Relaxed surfaces of GeSc3Ga2Al6 (C2/m)

Miller indices refer to the conventional cell with roughly a = 10.0 Å, b = 5.8 Å, c = 7.1 Å, beta = 90.8°. A slab's termination, or an adsorbate's site, needn't be the most stable one. Unless it was free, the lattice is the bulk crystal's, which may come from another functional.

A (001) slab (12 Al, 4 Ga, 2 Ge and 6 Sc atoms), relaxed in r2SCAN with the first 8 atoms held:
24
Lattice="5.7459 0 0 -2.8729 5.0066 0 0 0 26.6974" pbc="T T F"
Ge 0 0 12.187
Sc 2.873 0 12.187
Al -1.436 2.503 12.187
Al 1.436 2.503 12.187
Sc 0 1.622 14.51
Ga 2.873 1.645 14.535
Al -1.428 4.126 14.564
Al 1.428 4.126 14.564
Ga 2.873 1.72 7.345
Al -1.423 4.258 7.307
Al 1.423 4.258 7.307
Sc 0 1.741 7.521
Al 1.48 0.863 9.761
Al 4.266 0.863 9.761
Ga 0 3.39 9.797
Sc 2.873 3.393 9.9
Al 1.405 0.822 16.921
Al 4.341 0.822 16.921
Ga 0 3.276 16.913
Sc 2.873 3.302 16.88
Sc 0 4.927 19.19
Al 1.415 2.411 19.414
Al 4.331 2.411 19.414
Ge 2.873 4.945 19.37

A (001) slab (12 Al, 4 Ga, 2 Ge and 6 Sc atoms), relaxed in r2SCAN:
24
Lattice="5.7459 0 0 -2.8729 5.0066 0 0 0 26.7125" pbc="T T F"
Al 1.421 0.934 7.252
Al 4.324 0.934 7.252
Ga 0 3.369 7.344
Sc 2.873 3.423 7.567
Ge 0 0.021 9.799
Al -1.409 2.475 9.776
Al 1.409 2.475 9.776
Sc 0 4.998 9.844
Sc 0 1.623 12.148
Ga 2.873 1.639 12.167
Al -1.429 4.125 12.198
Al 1.429 4.125 12.198
Al 1.444 0.798 14.515
Al 4.302 0.798 14.515
Ga 0 3.284 14.545
Sc 2.873 3.3 14.565
Al 1.464 2.449 16.936
Al 4.282 2.449 16.936
Sc 0 4.931 16.868
Ge 2.873 4.902 16.914
Sc 0 1.5 19.146
Ga 2.873 1.554 19.369
Al -1.451 3.99 19.461
Al 1.451 3.99 19.461

A (100) slab (36 Al, 12 Ga, 6 Ge and 18 Sc atoms), relaxed in r2SCAN:
72
Lattice="5.7459 0 0 0 14.121 0 0 0 29.9187" pbc="T T F"
Ge 0 0.151 7.542
Sc 2.873 14.07 7.553
Al 1.411 2.4 8.14
Al 4.335 2.4 8.14
Al 1.388 9.404 8.318
Al 4.358 9.404 8.318
Ga 2.873 11.645 8.944
Ga 2.873 4.803 9.027
Sc 0 11.826 9.066
Sc 0 4.68 9.15
Al 1.433 7.069 9.751
Al 4.313 7.069 9.751
Al 1.404 0.044 9.943
Al 4.342 0.044 9.943
Sc 2.873 2.347 10.823
Ga 0 2.36 10.76
Sc 2.873 9.357 10.846
Ga 0 9.456 10.809
Al 1.441 4.735 11.584
Al 4.305 4.735 11.584
Al 1.444 11.778 11.554
Al 4.302 11.778 11.554
Ge 2.873 7.075 12.397
Sc 0 0.04 12.459
Ge 2.873 0.082 12.495
Sc 0 7.106 12.454
Al 1.427 2.443 13.304
Al 4.319 2.443 13.304
Al 1.429 9.492 13.316
Al 4.317 9.492 13.316
Ga 0 4.791 14.135
Sc 2.873 4.817 14.103
Ga 0 11.83 14.109
Sc 2.873 11.874 14.093
Al 1.432 0.093 14.967
Al 4.314 0.093 14.967
Al 1.441 7.145 14.952
Al 4.305 7.145 14.952
Sc 0 2.421 15.815
Ga 2.873 2.447 15.784
Sc 0 9.484 15.825
Ga 2.873 9.529 15.81
Al 1.446 4.795 16.615
Al 4.3 4.795 16.615
Al 1.444 11.867 16.602
Al 4.302 11.867 16.602
Ge 0 7.156 17.424
Sc 2.873 0.132 17.465
Ge 0 0.162 17.522
Sc 2.873 7.198 17.46
Al 1.432 2.502 18.335
Al 4.313 2.502 18.335
Al 1.429 9.581 18.364
Al 4.317 9.581 18.364
Sc 0 4.891 19.096
Ga 2.873 11.903 19.11
Sc 0 12.002 19.072
Ga 2.873 4.878 19.159
Al 1.469 7.194 19.976
Al 4.277 7.194 19.976
Al 1.44 0.169 20.168
Al 4.306 0.169 20.168
Sc 2.873 2.558 20.769
Ga 0 2.434 20.891
Sc 2.873 9.532 20.853
Ga 0 9.714 20.975
Al 1.485 11.955 21.6
Al 4.261 11.955 21.6
Al 1.462 4.838 21.778
Al 4.284 4.838 21.778
Ge 2.873 7.086 22.377
Sc 0 7.288 22.365
